Relaxed crystal structures

Mg2MoSe3 (P4/nmm), relaxed in r2SCAN+rVV10:
{"group": "P4/nmm", "origin": 2, "cell": {"a": 3.797, "c": 17.447}, "sites": [["Mg", "2c", 0.25, 0.25, 0.2717], ["Mg", "2c", 0.25, 0.25, 0.5844], ["Mo", "2a", 0.75, 0.25, 0], ["Se", "2c", 0.25, 0.25, 0.0993], ["Se", "2c", 0.25, 0.25, 0.4235], ["Se", "2c", 0.25, 0.25, 0.7416]]}

Mg2MoSe3 (P1), relaxed in r2SCAN+rVV10:
{"group": "P1", "cell": {"a": 6.774, "b": 6.763, "c": 16.617, "alpha": 101.74, "beta": 82.63, "gamma": 98.73}, "sites": [["Mo", "1a", 0.239, 0.968, 0.0393], ["Mo", "1a", 0.765, 0.0186, 0.9578], ["Mo", "1a", 0.1074, 0.2509, 0.9795], ["Mo", "1a", 0.9016, 0.74, 0.0171], ["Mo", "1a", 0.9, 0.1182, 0.1056], ["Mo", "1a", 0.1036, 0.8723, 0.8922], ["Se", "1a", 0.2518, 0.3449, 0.1283], ["Se", "1a", 0.7527, 0.6484, 0.8742], ["Se", "1a", 0.0143, 0.8354, 0.1735], ["Se", "1a", 0.978, 0.1541, 0.8296], ["Se", "1a", 0.5683, 0.8826, 0.0897], ["Se", "1a", 0.4325, 0.1104, 0.9113], ["Se", "1a", 0.7617, 0.3738, 0.0396], ["Se", "1a", 0.2442, 0.6155, 0.952], ["Se", "1a", 0.6376, 0.2533, 0.4727], ["Se", "1a", 0.3627, 0.7342, 0.5275], ["Se", "1a", 0.9106, 0.7723, 0.4123], ["Se", "1a", 0.094, 0.2183, 0.5889], ["Se", "1a", 0.1777, 0.2828, 0.3593], ["Se", "1a", 0.8207, 0.7047, 0.6418], ["Se", "1a", 0.4473, 0.8007, 0.3032], ["Se", "1a", 0.5595, 0.1906, 0.6986], ["Se", "1a", 0.7224, 0.322, 0.2522], ["Se", "1a", 0.2686, 0.6766, 0.7467], ["Mg", "1a", 0.0019, 0.4974, 0.5048], ["Mg", "1a", 0.2704, 0.0118, 0.4495], ["Mg", "1a", 0.7249, 0.9846, 0.5628], ["Mg", "1a", 0.5447, 0.5328, 0.3941], ["Mg", "1a", 0.4601, 0.4581, 0.6183], ["Mg", "1a", 0.8151, 0.0485, 0.3336], ["Mg", "1a", 0.1944, 0.9586, 0.6765], ["Mg", "1a", 0.0829, 0.5539, 0.2747], ["Mg", "1a", 0.9129, 0.4375, 0.7319], ["Mg", "1a", 0.3654, 0.0876, 0.2237], ["Mg", "1a", 0.6191, 0.8982, 0.7772], ["Mg", "1a", 0.6047, 0.583, 0.171]]}

Mg2MoSe3 (P1), relaxed in r2SCAN+rVV10:
{"group": "P1", "cell": {"a": 6.775, "b": 6.76, "c": 32.32, "alpha": 89.06, "beta": 94.61, "gamma": 98.62}, "sites": [["Mo", "1a", 0.251, 0.92, 0.1265], ["Mo", "1a", 0.7347, 0.0087, 0.0875], ["Mo", "1a", 0.0957, 0.2335, 0.0983], ["Mo", "1a", 0.9042, 0.7009, 0.1163], ["Mo", "1a", 0.9418, 0.0367, 0.1613], ["Mo", "1a", 0.0396, 0.8992, 0.0526], ["Mo", "1a", 0.7181, 0.0968, 0.8775], ["Mo", "1a", 0.2378, 1.0124, 0.9159], ["Mo", "1a", 0.8773, 0.7862, 0.9059], ["Mo", "1a", 0.0663, 0.317, 0.8863], ["Mo", "1a", 0.0282, 0.9816, 0.8422], ["Mo", "1a", 0.9328, 0.1141, 0.9504], ["Se", "1a", 0.3052, 0.2533, 0.1727], ["Se", "1a", 0.0872, 0.7205, 0.1958], ["Se", "1a", 0.6015, 0.8076, 0.1535], ["Se", "1a", 0.7735, 0.3244, 0.1286], ["Se", "1a", 0.6945, 0.6861, 0.0462], ["Se", "1a", 0.8941, 0.2211, 0.0284], ["Se", "1a", 0.3801, 0.1187, 0.0595], ["Se", "1a", 0.2149, 0.6128, 0.0811], ["Se", "1a", 0.6654, 0.7649, 0.831], ["Se", "1a", 0.8821, 0.2972, 0.8071], ["Se", "1a", 0.3686, 0.2113, 0.8494], ["Se", "1a", 0.1969, 0.695, 0.8748], ["Se", "1a", 0.2632, 0.3434, 0.9567], ["Se", "1a", 0.0933, 0.7999, 0.975], ["Se", "1a", 0.5908, 0.9006, 0.9434], ["Se", "1a", 0.7517, 0.4077, 0.9225], ["Se", "1a", 0.6084, 0.2808, 0.4874], ["Se", "1a", 0.8545, 0.8236, 0.4594], ["Se", "1a", 0.1006, 0.369, 0.43], ["Se", "1a", 0.3466, 0.9119, 0.4023], ["Se", "1a", 0.5922, 0.4543, 0.3742], ["Se", "1a", 0.8396, 0.9962, 0.346], ["Se", "1a", 0.0874, 0.5456, 0.3154], ["Se", "1a", 0.3305, 0.0837, 0.2883], ["Se", "1a", 0.5768, 0.6259, 0.2613], ["Se", "1a", 0.8271, 0.1721, 0.2355], ["Se", "1a", 0.3618, 0.7378, 0.5158], ["Se", "1a", 0.1156, 0.1949, 0.5439], ["Se", "1a", 0.8696, 0.6496, 0.5732], ["Se", "1a", 0.6236, 0.1067, 0.601], ["Se", "1a", 0.3779, 0.5642, 0.629], ["Se", "1a", 0.1307, 0.0224, 0.6573], ["Se", "1a", 0.8827, 0.4731, 0.6878], ["Se", "1a", 0.6398, 0.9346, 0.715], ["Se", "1a", 0.3934, 0.3931, 0.742], ["Se", "1a", 0.1429, 0.8464, 0.7678], ["Mg", "1a", -0.0147, 0.5094, 0.5017], ["Mg", "1a", 0.2313, 0.0533, 0.4732], ["Mg", "1a", 0.4775, 0.5966, 0.4451], ["Mg", "1a", 0.7244, 0.1384, 0.4167], ["Mg", "1a", 0.9709, 0.6842, 0.3878], ["Mg", "1a", 0.215, 0.2265, 0.3591], ["Mg", "1a", 0.4622, 0.7707, 0.3318], ["Mg", "1a", 0.71, 0.3135, 0.3048], ["Mg", "1a", 0.9576, 0.8566, 0.2726], ["Mg", "1a", 0.1952, 0.3945, 0.2435], ["Mg", "1a", 0.457, 0.9521, 0.2188], ["Mg", "1a", 0.6716, 0.472, 0.1933], ["Mg", "1a", 0.7393, 0.9654, 0.5302], ["Mg", "1a", 0.493, 0.4222, 0.5583], ["Mg", "1a", 0.2461, 0.8804, 0.5868], ["Mg", "1a", -0.0004, 0.3346, 0.6157], ["Mg", "1a", 0.7556, 0.7922, 0.6443], ["Mg", "1a", 0.5082, 0.2481, 0.6716], ["Mg", "1a", 0.2605, 0.7051, 0.6986], ["Mg", "1a", 0.0128, 0.1629, 0.731], ["Mg", "1a", 0.775, 0.6239, 0.76], ["Mg", "1a", 0.514, 0.0654, 0.7846], ["Mg", "1a", 0.2995, 0.5478, 0.81], ["Mg", "1a", 0.5883, 0.3671, 0.0003]]}

Mg2MoSe3 (P-1), relaxed in r2SCAN+rVV10:
{"group": "P-1", "cell": {"a": 10.265, "b": 8.82, "c": 16.608, "alpha": 93.27, "beta": 77.34, "gamma": 89.92}, "sites": [["Mo", "2i", 0.8811, 0.8586, 0.0405], ["Mo", "2i", 0.381, 0.3533, 0.0411], ["Mo", "2i", 0.6725, 0.9304, 0.9803], ["Mo", "2i", 0.1746, 0.4276, 0.9819], ["Mo", "2i", 0.6367, 0.7615, 0.1071], ["Mo", "2i", 0.138, 0.2592, 0.1063], ["Se", "2i", 0.7, 0.0507, 0.1272], ["Se", "2i", 0.2001, 0.5461, 0.1264], ["Se", "2i", 0.8376, 0.6773, 0.1726], ["Se", "2i", 0.3396, 0.1822, 0.1717], ["Se", "2i", 0.5897, 0.4782, 0.0892], ["Se", "2i", 0.0925, 0.9754, 0.0893], ["Se", "2i", 0.4388, 0.8187, 0.0466], ["Se", "2i", 0.9402, 0.3187, 0.0404], ["Se", "2i", 0.9386, 0.2008, 0.4726], ["Se", "2i", 0.4387, 0.6967, 0.4726], ["Se", "2i", 0.8156, 0.592, 0.4108], ["Se", "2i", 0.315, 0.0932, 0.413], ["Se", "2i", 0.6941, 0.986, 0.3585], ["Se", "2i", 0.1936, 0.4806, 0.3588], ["Se", "2i", 0.5683, 0.3718, 0.3026], ["Se", "2i", 0.0689, 0.8777, 0.3039], ["Se", "2i", 0.9475, 0.2783, 0.2521], ["Se", "2i", 0.4549, 0.7703, 0.2534], ["Mg", "1f", 0.5, 0, 0.5], ["Mg", "1g", 0, 0.5, 0.5], ["Mg", "2i", 0.8821, 0.8941, 0.4416], ["Mg", "2i", 0.3758, 0.3925, 0.4458], ["Mg", "2i", 0.7524, 0.2884, 0.3909], ["Mg", "2i", 0.2517, 0.7907, 0.3857], ["Mg", "2i", 0.1327, 0.1748, 0.3276], ["Mg", "2i", 0.6312, 0.684, 0.3307], ["Mg", "2i", 0.507, 0.063, 0.2712], ["Mg", "2i", 0.018, 0.5811, 0.2709], ["Mg", "2i", 0.8943, 0.9804, 0.2238], ["Mg", "2i", 0.3835, 0.4875, 0.2223], ["Mg", "2i", 0.7571, 0.3453, 0.1724]]}

Mg2MoSe3 (P-1), relaxed in r2SCAN+rVV10:
{"group": "P-1", "cell": {"a": 10.219, "b": 10.478, "c": 9.572, "alpha": 116.11, "beta": 107.78, "gamma": 107.8}, "sites": [["Mo", "2i", 0.2148, 0.1408, 0.1043], ["Mo", "2i", 0.0504, 0.8788, 0.079], ["Mo", "2i", 0.0164, 0.1392, 0.2218], ["Se", "2i", 0.2795, 0.1539, 0.4116], ["Se", "2i", 0.2455, 0.8752, 0.9451], ["Se", "2i", 0.1742, 0.3966, 0.2371], ["Se", "2i", 0.1475, 0.1202, 0.789], ["Se", "2i", 0.5241, 0.352, 0.272], ["Se", "2i", 0.1235, 0.7089, 0.1914], ["Se", "2i", 0.0555, 0.3634, 0.5575], ["Se", "2i", 0.6024, 0.0587, 0.3578], ["Se", "2i", 0.3883, 0.5915, 0.0634], ["Mg", "2i", 0.4654, 0.1662, 0.953], ["Mg", "2i", 0.1238, 0.9105, 0.467], ["Mg", "2i", 0.9, 0.4404, 0.1146], ["Mg", "2i", 0.7823, 0.3649, 0.4365], ["Mg", "2i", 0.4286, 0.8057, 0.3618], ["Mg", "2i", 0.3565, 0.4073, 0.7452]]}

Mg2MoSe3 (P-1), relaxed in r2SCAN+rVV10:
{"group": "P-1", "cell": {"a": 6.766, "b": 6.753, "c": 32.62, "alpha": 88.13, "beta": 96.41, "gamma": 98.33}, "sites": [["Mo", "2i", 0.0928, 0.1574, 0.1422], ["Mo", "2i", 0.5763, 0.2481, 0.1014], ["Mo", "2i", 0.9281, 0.4684, 0.1121], ["Mo", "2i", 0.7456, 0.9397, 0.1314], ["Mo", "2i", 0.7868, 0.2744, 0.1755], ["Mo", "2i", 0.8851, 0.1333, 0.0688], ["Se", "1a", 0, 0, 0], ["Se", "1h", 0.5, 0.5, 0.5], ["Se", "2i", 0.1509, 0.4899, 0.1871], ["Se", "2i", 0.9374, 0.9571, 0.2107], ["Se", "2i", 0.4478, 0.0468, 0.1679], ["Se", "2i", 0.6128, 0.563, 0.1422], ["Se", "2i", 0.5256, 0.9191, 0.0598], ["Se", "2i", 0.7219, 0.4383, 0.0381], ["Se", "2i", 0.2199, 0.365, 0.077], ["Se", "2i", 0.0546, 0.8458, 0.0997], ["Se", "2i", 0.7426, 0.0448, 0.4719], ["Se", "2i", 0.9842, 0.5909, 0.4432], ["Se", "2i", 0.2262, 0.1358, 0.4153], ["Se", "2i", 0.468, 0.6802, 0.3875], ["Se", "2i", 0.711, 0.2238, 0.3592], ["Se", "2i", 0.9546, 0.7744, 0.329], ["Se", "2i", 0.1937, 0.3148, 0.3022], ["Se", "2i", 0.4363, 0.8581, 0.275], ["Se", "2i", 0.6824, 0.4067, 0.2492], ["Mg", "2i", 0.3423, 0.2164, 0.0079], ["Mg", "2i", 0.3109, 0.1873, 0.2331], ["Mg", "2i", 0.519, 0.7066, 0.207], ["Mg", "2i", 0.1211, 0.2727, 0.4859], ["Mg", "2i", 0.3633, 0.8181, 0.4579], ["Mg", "2i", 0.6056, 0.3616, 0.4295], ["Mg", "2i", 0.8485, 0.9091, 0.4008], ["Mg", "2i", 0.0883, 0.4529, 0.3725], ["Mg", "2i", 0.3316, 0.9986, 0.3451], ["Mg", "2i", 0.5755, 0.5437, 0.3182], ["Mg", "2i", 0.8185, 0.0882, 0.2862], ["Mg", "2i", 0.0521, 0.6273, 0.2575]]}

Mg2MoSe3 (P-1), relaxed in r2SCAN+rVV10:
{"group": "P-1", "cell": {"a": 6.84, "b": 6.801, "c": 16.656, "alpha": 102.62, "beta": 81.94, "gamma": 99.22}, "sites": [["Mo", "2i", 0.2383, 0.9737, 0.0376], ["Mo", "2i", 0.0982, 0.2523, 0.9793], ["Mo", "2i", 0.9046, 0.119, 0.1084], ["Se", "2i", 0.2527, 0.3456, 0.1243], ["Se", "2i", 0.0338, 0.8461, 0.1694], ["Se", "2i", 0.5678, 0.8845, 0.0897], ["Se", "2i", 0.7753, 0.3864, 0.0557], ["Se", "2i", 0.6386, 0.2626, 0.4736], ["Se", "2i", 0.9062, 0.7765, 0.4127], ["Se", "2i", 0.1823, 0.2867, 0.3587], ["Se", "2i", 0.4433, 0.7973, 0.3024], ["Se", "2i", 0.738, 0.308, 0.255], ["Mg", "1g", 0, 0.5, 0.5], ["Mg", "1e", 0.5, 0.5, 0], ["Mg", "2i", 0.2773, 0.0075, 0.4413], ["Mg", "2i", 0.5436, 0.5359, 0.3861], ["Mg", "2i", 0.8053, 0.0403, 0.3324], ["Mg", "2i", 0.0899, 0.5565, 0.2759], ["Mg", "2i", 0.3836, 0.0855, 0.229]]}

Mg2MoSe3 (P-1), relaxed in r2SCAN+rVV10:
{"group": "P-1", "cell": {"a": 6.785, "b": 10.492, "c": 11.072, "alpha": 105.08, "beta": 83.76, "gamma": 84.23}, "sites": [["Mo", "2i", 0.2509, 0.9396, 0.0205], ["Mo", "2i", 0.0401, 0.1733, 0.0868], ["Mo", "2i", 0.1029, 0.0284, 0.8448], ["Se", "2i", 0.3821, 0.1354, 0.9507], ["Se", "2i", 0.1868, 0.0737, 0.2627], ["Se", "2i", 0.3177, 0.7844, 0.7819], ["Se", "2i", 0.1188, 0.7352, 0.0845], ["Se", "2i", 0.1324, 0.4226, 0.1999], ["Se", "2i", 0.3019, 0.088, 0.6319], ["Se", "2i", 0.3849, 0.4199, 0.8437], ["Se", "2i", 0.8064, 0.2456, 0.5609], ["Se", "2i", 0.2769, 0.4074, 0.5196], ["Mg", "2i", 0.3986, 0.8213, 0.2568], ["Mg", "2i", 0.4787, 0.3672, 0.0536], ["Mg", "2i", 0.9798, 0.3359, 0.3835], ["Mg", "2i", 0.4949, 0.844, 0.5636], ["Mg", "2i", 0.9134, 0.6645, 0.2825], ["Mg", "2i", 0.408, 0.5238, 0.3488]]}

Mg2MoSe3 (P-1), relaxed in r2SCAN+rVV10:
{"group": "P-1", "cell": {"a": 6.822, "b": 10.056, "c": 11.595, "alpha": 89.17, "beta": 98.19, "gamma": 106.93}, "sites": [["Mo", "2i", 0.2498, 0.9737, 0.0604], ["Mo", "2i", 0.1332, 0.1743, 0.9516], ["Mo", "2i", 0.0191, 0.9205, 0.8551], ["Se", "2i", 0.3937, 0.0779, 0.858], ["Se", "2i", 0.372, 0.2236, 0.1641], ["Se", "2i", 0.1313, 0.7177, 0.9715], ["Se", "2i", 0.1011, 0.8878, 0.2563], ["Se", "2i", 0.3205, 0.4211, 0.8744], ["Se", "2i", 0.0907, 0.8118, 0.6447], ["Se", "2i", 0.2135, 0.5502, 0.2683], ["Se", "2i", 0.2549, 0.4787, 0.5785], ["Se", "2i", 0.4504, 0.1683, 0.5197], ["Mg", "2i", 0.5146, 0.0378, 0.3382], ["Mg", "2i", 0.3975, 0.2959, 0.7024], ["Mg", "2i", 0.2743, 0.4783, 0.0754], ["Mg", "2i", 0.1745, 0.6087, 0.7625], ["Mg", "2i", 0.3063, 0.3501, 0.3903], ["Mg", "2i", 0.1494, 0.682, 0.4512]]}

Mg2MoSe3 (P1), relaxed in r2SCAN+rVV10:
{"group": "P1", "cell": {"a": 6.839, "b": 9.373, "c": 12.335, "alpha": 86.87, "beta": 99.97, "gamma": 100.33}, "sites": [["Mo", "1a", 0.26, 0.934, 0.038], ["Mo", "1a", 0.7672, 0.0511, 0.9565], ["Mo", "1a", 0.1377, 0.1836, 0.0197], ["Mo", "1a", 0.8926, 0.7982, 0.9737], ["Mo", "1a", 0.0546, 0.0078, 0.85], ["Mo", "1a", 0.9703, 0.9744, 0.145], ["Se", "1a", 0.4126, 0.1392, 0.906], ["Se", "1a", 0.6109, 0.8366, 0.0837], ["Se", "1a", 0.3488, 0.1022, 0.2175], ["Se", "1a", 0.6724, 0.8861, 0.7823], ["Se", "1a", 0.1796, 0.7606, 0.8743], ["Se", "1a", 0.8475, 0.2257, 0.1244], ["Se", "1a", 0.095, 0.7259, 0.1723], ["Se", "1a", 0.934, 0.2546, 0.8301], ["Se", "1a", 0.2645, 0.4682, 0.0445], ["Se", "1a", 0.7707, 0.5127, 0.9417], ["Se", "1a", 0.1286, 0.0374, 0.6365], ["Se", "1a", 0.8737, 0.9409, 0.3551], ["Se", "1a", 0.6193, 0.5301, 0.3111], ["Se", "1a", 0.35, 0.5, 0.6795], ["Se", "1a", 0.1163, 0.3745, 0.4101], ["Se", "1a", 0.8683, 0.6386, 0.5819], ["Se", "1a", 0.3725, 0.8031, 0.4696], ["Se", "1a", 0.6341, 0.2001, 0.5168], ["Mg", "1a", 0.6359, 0.5529, 0.1075], ["Mg", "1a", 0.3935, 0.4115, 0.8784], ["Mg", "1a", 0.244, 0.3616, 0.2305], ["Mg", "1a", 0.7272, 0.6245, 0.757], ["Mg", "1a", 0.4974, 0.7907, 0.2816], ["Mg", "1a", 0.7653, 0.2013, 0.3288], ["Mg", "1a", 0.2429, 0.7705, 0.6691], ["Mg", "1a", 0.9983, 0.6621, 0.3848], ["Mg", "1a", 0.0183, 0.2925, 0.6219], ["Mg", "1a", 0.2577, 0.0583, 0.4444], ["Mg", "1a", 0.7597, 0.9172, 0.5624], ["Mg", "1a", 0.5155, 0.4552, 0.5082]]}

Mg2MoSe3 (P1), relaxed in r2SCAN+rVV10:
{"group": "P1", "cell": {"a": 6.558, "b": 6.671, "c": 9.71, "alpha": 86.19, "beta": 89.2, "gamma": 60.75}, "sites": [["Mg", "1a", 0, 0, 0], ["Mg", "1a", 0.0028, 0.2914, 0.3109], ["Mg", "1a", 0.3455, 0.3094, 0.993], ["Mg", "1a", 0.3482, 0.6485, 0.3377], ["Mg", "1a", 0.6821, 0.6582, 0.988], ["Mg", "1a", 0.7156, 0.923, 0.3196], ["Mo", "1a", 0.0743, 0.6212, 0.6721], ["Mo", "1a", 0.3451, 0.0164, 0.6531], ["Mo", "1a", 0.4444, 0.3958, 0.6369], ["Se", "1a", 0.0178, 0.6382, 0.1563], ["Se", "1a", 0.02, 0.3232, 0.8293], ["Se", "1a", 0.0274, 0.9648, 0.498], ["Se", "1a", 0.3185, 0.7095, 0.8401], ["Se", "1a", 0.3545, 0.9604, 0.1567], ["Se", "1a", 0.3713, 0.2343, 0.4352], ["Se", "1a", 0.6573, 0.0194, 0.8198], ["Se", "1a", 0.6758, 0.3137, 0.1545], ["Se", "1a", 0.6833, 0.6305, 0.5257]]}

Ca2MoSe3 (P-1), relaxed in r2SCAN+rVV10:
{"group": "P-1", "cell": {"a": 7.097, "b": 10.511, "c": 12.499, "alpha": 89.93, "beta": 96.98, "gamma": 107.92}, "sites": [["Mo", "2i", 0.2391, 0.9752, 0.0567], ["Mo", "2i", 0.1372, 0.1684, 0.9563], ["Mo", "2i", 0.0225, 0.9224, 0.8651], ["Se", "2i", 0.3972, 0.0712, 0.8764], ["Se", "2i", 0.3599, 0.2194, 0.1533], ["Se", "2i", 0.1213, 0.7288, 0.9727], ["Se", "2i", 0.078, 0.8878, 0.2352], ["Se", "2i", 0.316, 0.4073, 0.8812], ["Se", "2i", 0.0877, 0.8196, 0.6626], ["Se", "2i", 0.2228, 0.5698, 0.276], ["Se", "2i", 0.2576, 0.4803, 0.5799], ["Se", "2i", 0.4269, 0.1525, 0.5156], ["Ca", "2i", 0.4952, 0.0359, 0.3249], ["Ca", "2i", 0.3534, 0.2701, 0.7026], ["Ca", "2i", 0.2669, 0.4976, 0.0749], ["Ca", "2i", 0.1831, 0.6053, 0.7703], ["Ca", "2i", 0.3173, 0.3522, 0.3843], ["Ca", "2i", 0.1555, 0.6946, 0.4611]]}
